Relaxed surfaces of KBiO3 (Fd-3m)

Miller indices refer to the conventional cell with roughly a = 11.0 Å. A slab's termination, or an adsorbate's site, needn't be the most stable one. Unless it was free, the lattice is the bulk crystal's, which may come from another functional.

A (100) slab (16 Bi, 16 K and 48 O atoms), relaxed in r2SCAN with the first 30 atoms held:
80
Lattice="7.7682 0 0 0 15.5364 0 0 0 25.9985" pbc="T T F"
O 3.884 1.942 11.074
O 3.884 9.71 11.074
K 0 0 11.9
Bi 3.884 0 11.9
K 0 3.884 11.9
Bi 3.884 3.884 11.9
K 0 7.768 11.9
Bi 3.884 7.768 11.9
K 0 11.652 11.9
Bi 3.884 11.652 11.9
O 3.884 5.826 12.726
O 3.884 13.594 12.726
O 2.329 0.387 13.273
O 5.439 0.387 13.273
O 2.329 3.497 13.273
O 5.439 3.497 13.273
O 2.329 8.155 13.273
O 5.439 8.155 13.273
O 2.329 11.265 13.273
O 5.439 11.265 13.273
O 0 1.942 13.82
O 0 9.71 13.82
Bi 1.942 1.942 14.646
Bi 5.826 1.942 14.646
K 1.942 5.826 14.646
K 5.826 5.826 14.646
Bi 1.942 9.71 14.646
Bi 5.826 9.71 14.646
K 1.942 13.594 14.646
K 5.826 13.594 14.646
O 6.81 4.164 7.855
O 6.81 7.487 7.854
O 0.956 11.933 7.86
O 0.957 15.257 7.859
O 7.662 0.287 8.407
O 0.112 3.605 8.395
O 4.064 5.826 8.383
O 0.113 8.046 8.393
O 7.659 11.369 8.408
O 3.704 13.594 8.385
K 2.062 1.935 9.022
K 5.711 1.951 9.023
K 2.06 9.719 9.022
K 5.711 9.701 9.024
Bi 1.96 5.826 9.176
Bi 5.807 13.594 9.176
Bi 5.899 5.826 9.283
Bi 1.868 13.595 9.282
O 7.76 5.826 10.211
O 0.007 13.595 10.216
O 2.364 4.249 10.502
O 2.364 7.404 10.502
O 5.403 12.019 10.504
O 5.404 15.17 10.503
O 5.449 4.21 10.555
O 5.449 7.443 10.555
O 2.318 11.981 10.558
O 2.319 15.208 10.558
O 3.884 1.913 15.509
O 3.884 9.742 15.509
O 1.581 0.335 16.131
O 6.186 0.335 16.129
O 1.581 11.317 16.131
O 6.186 11.317 16.13
O 1.609 3.417 16.22
O 6.16 3.415 16.225
O 1.61 8.235 16.22
O 6.159 8.237 16.225
O 0 5.826 16.292
K 3.883 0.164 17.322
K 3.883 11.497 17.317
K 3.884 3.639 17.36
Bi 0.001 3.977 17.422
Bi 0.001 7.675 17.422
K 3.884 8.022 17.365
Bi 0 0.181 17.485
Bi -0.001 11.471 17.485
O 7.767 13.594 17.867
O 0.004 1.982 18.488
O 0.004 9.671 18.488

A (100) slab (8 Bi, 8 K and 24 O atoms), relaxed in r2SCAN with the first 16 atoms held:
40
Lattice="7.7682 0 0 0 7.7682 0 0 0 26.5459" pbc="T T F"
O 1.942 3.884 11.352
O 4.271 2.329 11.9
O 7.381 2.329 11.9
O 4.271 5.439 11.9
O 7.381 5.439 11.9
O 5.826 0 12.447
K 1.942 1.942 13.273
Bi 5.826 1.942 13.273
K 1.942 5.826 13.273
Bi 5.826 5.826 13.273
O 5.826 3.884 14.099
O 4.271 1.555 14.646
O 7.381 1.555 14.646
O 4.271 6.213 14.646
O 7.381 6.213 14.646
O 1.942 0 15.194
K 5.826 3.064 7.547
Bi 1.942 1.99 7.835
O 1.942 0.19 8.583
O 0.21 2.491 8.95
O 3.674 2.491 8.95
O 1.264 5.274 9.059
O 2.62 5.274 9.059
O 5.826 4.277 9.718
K 3.948 7.714 10.302
K 7.705 7.714 10.302
Bi 0.009 3.89 10.552
Bi 3.875 3.89 10.552
Bi 0.009 0.006 15.994
Bi 3.875 0.006 15.994
K 3.948 3.83 16.244
K 7.705 3.83 16.244
O 5.826 0.393 16.828
O 1.264 1.39 17.487
O 2.62 1.39 17.487
O 0.21 6.375 17.596
O 3.674 6.375 17.596
O 1.942 4.074 17.962
Bi 1.942 5.874 18.711
K 5.826 6.948 18.999

A (210) slab (20 Bi, 20 K and 60 O atoms), relaxed in r2SCAN with the first 42 atoms held:
100
Lattice="10.9859 0 0 -5.4929 12.2826 0 0 0 29.0709" pbc="T T F"
O 1.921 6.755 12.079
O 6.319 6.755 12.079
O 6.866 1.104 12.324
O 4.12 0.369 12.569
K 0 4.913 12.693
Bi 5.493 4.913 12.693
Bi -2.746 11.054 12.693
K 2.746 11.054 12.693
O -4.12 9.457 12.818
O 4.12 8.722 13.062
O 4.667 3.071 13.307
O 9.065 3.071 13.307
O -1.373 9.702 13.552
O 1.373 8.967 13.797
K 0 1.228 13.921
Bi 5.493 1.228 13.921
K -2.746 7.37 13.921
Bi 2.746 7.37 13.921
O 4.12 5.772 14.046
O 6.866 5.038 14.291
O -3.572 11.668 14.535
O 0.826 11.668 14.535
O 1.373 6.017 14.78
O -1.373 5.282 15.025
K 2.746 3.685 15.15
Bi 8.239 3.685 15.15
Bi 0 9.826 15.15
K 5.493 9.826 15.15
O 6.866 2.087 15.274
O 4.12 1.353 15.519
O -0.826 7.984 15.764
O 3.572 7.984 15.764
O 9.613 2.332 16.008
O 1.373 1.598 16.253
Bi 2.746 0 16.378
K 8.239 0 16.378
Bi 0 6.141 16.378
K 5.493 6.141 16.378
O -1.373 10.685 16.502
O 1.373 9.951 16.747
O 0.826 4.299 16.992
O 7.414 4.299 16.992
K 5.15 7.36 7.847
O 3.651 5.425 8.471
O -1.513 8.505 8.455
O -3.928 11.308 8.58
K 2.587 9.668 9.11
Bi -2.819 9.776 9.149
K 5.289 3.633 9.161
O 1.309 7.356 9.417
O 8.019 0.071 9.475
O 7.623 1.403 9.486
O -0.032 3.733 9.733
O 6.796 8.397 9.793
K -2.719 6.174 10.013
Bi 2.721 6.134 10.133
O 4.108 7.757 10.142
Bi 5.397 12.264 10.165
K 5.524 0.013 10.371
O -1.218 4.062 10.402
O 1.095 4.044 10.488
O 4.674 10.401 10.722
O -1.822 10.404 10.832
O 4.008 4.745 11.183
O 6.869 4.06 11.259
K 0.021 8.461 11.443
K 2.781 2.395 11.543
Bi 8.284 2.41 11.479
Bi 5.448 8.57 11.48
O 1.459 0.045 11.622
O 9.76 0.907 11.703
O 4.18 10.173 17.222
O -4.111 10.956 17.257
Bi 0.027 2.457 17.602
Bi 2.778 8.604 17.568
K 5.404 2.455 17.713
O 1.275 7.136 17.754
O -1.387 6.262 18.025
K -2.62 8.689 17.955
O 10.102 0.662 18.204
O 3.532 0.441 18.31
O 4.018 7.101 18.45
Bi 8.281 4.852 18.741
Bi 5.373 10.983 18.736
K 0.204 11.053 18.815
O -1.201 3.457 19.029
O 7.013 6.477 19.048
O 1.479 2.56 19.152
K 2.075 5.165 19.296
O 6.052 9.142 19.365
O 2.665 9.592 19.627
O 3.167 10.897 19.622
Bi 2.582 1.066 20.059
O 7.298 3.566 20.072
Bi 5.292 7.232 20.072
O -4.618 11.991 20.237
O 4.747 2.024 20.307
O 4.545 5.042 20.281
K 9.194 1.378 20.53
Bi 5.553 3.601 21.284

A (110) slab (12 Bi, 12 K and 36 O atoms), relaxed in r2SCAN with the first 28 atoms held:
60
Lattice="7.7682 0 0 0 10.9859 0 0 0 27.2123" pbc="T T F"
O 0.387 4.12 11.664
O 3.497 4.12 11.664
O 4.271 6.866 11.664
O 7.381 6.866 11.664
Bi 1.942 2.746 12.051
K 5.826 2.746 12.051
K 1.942 8.239 12.051
Bi 5.826 8.239 12.051
O 0.387 1.373 12.438
O 3.497 1.373 12.438
O 4.271 9.613 12.438
O 7.381 9.613 12.438
Bi 0 0 13.993
Bi 3.884 0 13.993
O 5.826 0.826 13.993
O 1.942 3.572 13.993
K 0 5.493 13.993
K 3.884 5.493 13.993
O 5.826 7.414 13.993
O 1.942 10.16 13.993
O 0.387 1.373 15.548
O 3.497 1.373 15.548
O 4.271 9.613 15.548
O 7.381 9.613 15.548
Bi 1.942 2.746 15.935
K 5.826 2.746 15.935
K 1.942 8.239 15.935
Bi 5.826 8.239 15.935
K 5.729 3.502 7.595
K 1.845 7.484 7.595
O 3.703 1.488 7.762
O 7.587 9.498 7.762
Bi 2.182 2.742 8.261
Bi 6.067 8.243 8.261
O 3.39 4.39 8.395
O 7.274 6.596 8.395
O 0.407 3.894 8.6
O 4.291 7.092 8.6
O 5.781 4.662 10.045
O 1.897 6.324 10.045
K 3.954 0.063 10.104
O 1.969 1.866 10.124
Bi 7.752 5.424 10.09
Bi 3.868 5.562 10.09
O 5.853 9.12 10.124
K 0.07 10.923 10.104
O 0.355 4.171 16.144
O 4.239 6.815 16.144
O 3.468 4.12 16.522
O 7.352 6.866 16.522
K 7.522 0.208 17.83
K 3.638 10.778 17.83
Bi 0.029 5.248 17.869
Bi 3.913 5.738 17.869
O 1.624 2.167 18.082
O 5.508 8.819 18.082
O 5.772 4.844 18.33
O 1.888 6.141 18.33
O 0.443 2.745 18.545
O 4.328 8.241 18.545

A (311) slab (16 Bi, 16 K and 48 O atoms), relaxed in r2SCAN with the first 31 atoms held:
80
Lattice="7.7682 0 0 -3.8841 12.8821 0 0 0 28.1493" pbc="T T F"
Bi 0 0 11.839
Bi 3.884 0 11.839
O 5.826 4.332 11.758
Bi -1.942 6.441 11.839
K 1.942 6.441 11.839
O -1.942 8.55 11.92
O -0.387 10.89 12.418
O 4.271 10.89 12.418
O 1.942 12.53 12.586
O -0.387 6.206 13.247
O 4.271 6.206 13.247
K 0 3.513 13.496
K 3.884 3.513 13.496
Bi -1.942 9.954 13.496
K 1.942 9.954 13.496
O 0.387 0.821 13.745
O 3.497 0.821 13.745
O 1.942 7.379 14.405
O -0.387 9.019 14.573
O 4.271 9.019 14.573
O -1.942 11.359 15.071
Bi 1.942 0.586 15.152
K 5.826 0.586 15.152
O 1.942 2.694 15.233
Bi 0 7.027 15.152
Bi 3.884 7.027 15.152
O 0.387 5.035 15.731
O 3.497 5.035 15.731
O -1.942 6.674 15.899
O 0.387 0.35 16.559
O 3.497 0.35 16.559
O 1.942 11.304 7.107
O 5.826 6.344 7.801
O 1.28 8.027 8.249
O 2.604 8.027 8.249
O 5.826 1.566 8.47
K -1.942 12.473 8.491
Bi -0.01 5.901 8.57
Bi 3.894 5.901 8.57
Bi 1.942 12.461 8.649
O -0.407 3.91 9.095
O 4.291 3.91 9.095
O 1.942 5.299 9.19
O 0.335 11.993 9.836
O 3.549 11.993 9.836
K 1.942 2.807 9.883
Bi 5.826 2.985 10.117
K -0.113 9.358 10.178
K 3.997 9.358 10.178
O -0.387 6.739 10.432
O 4.271 6.739 10.432
O 1.942 0.286 11.038
O -0.402 1.927 11.132
O 4.286 1.927 11.132
Bi 1.942 4.131 16.795
K 5.826 4.118 16.756
K -0.056 10.499 16.813
K 3.94 10.499 16.813
O 0.416 7.838 17.03
O 3.468 7.838 17.03
O 5.826 1.301 17.547
O 0.345 3.199 17.901
O 3.54 3.199 17.901
Bi -0.037 1.221 18.43
Bi 3.921 1.221 18.43
O 1.942 5.453 18.38
K -1.942 7.711 18.433
O 1.942 9.854 18.418
Bi 1.942 7.614 18.557
O 1.942 1.089 19.299
O 0.3 12.152 19.354
O 3.584 12.152 19.354
O 0.365 7.478 19.836
O 3.52 7.478 19.836
K 0.082 4.824 20.025
K 3.802 4.824 20.025
Bi 1.942 11.054 20.035
O 5.124 2.214 20.193
O 6.528 2.214 20.193
K -1.942 11.859 20.684
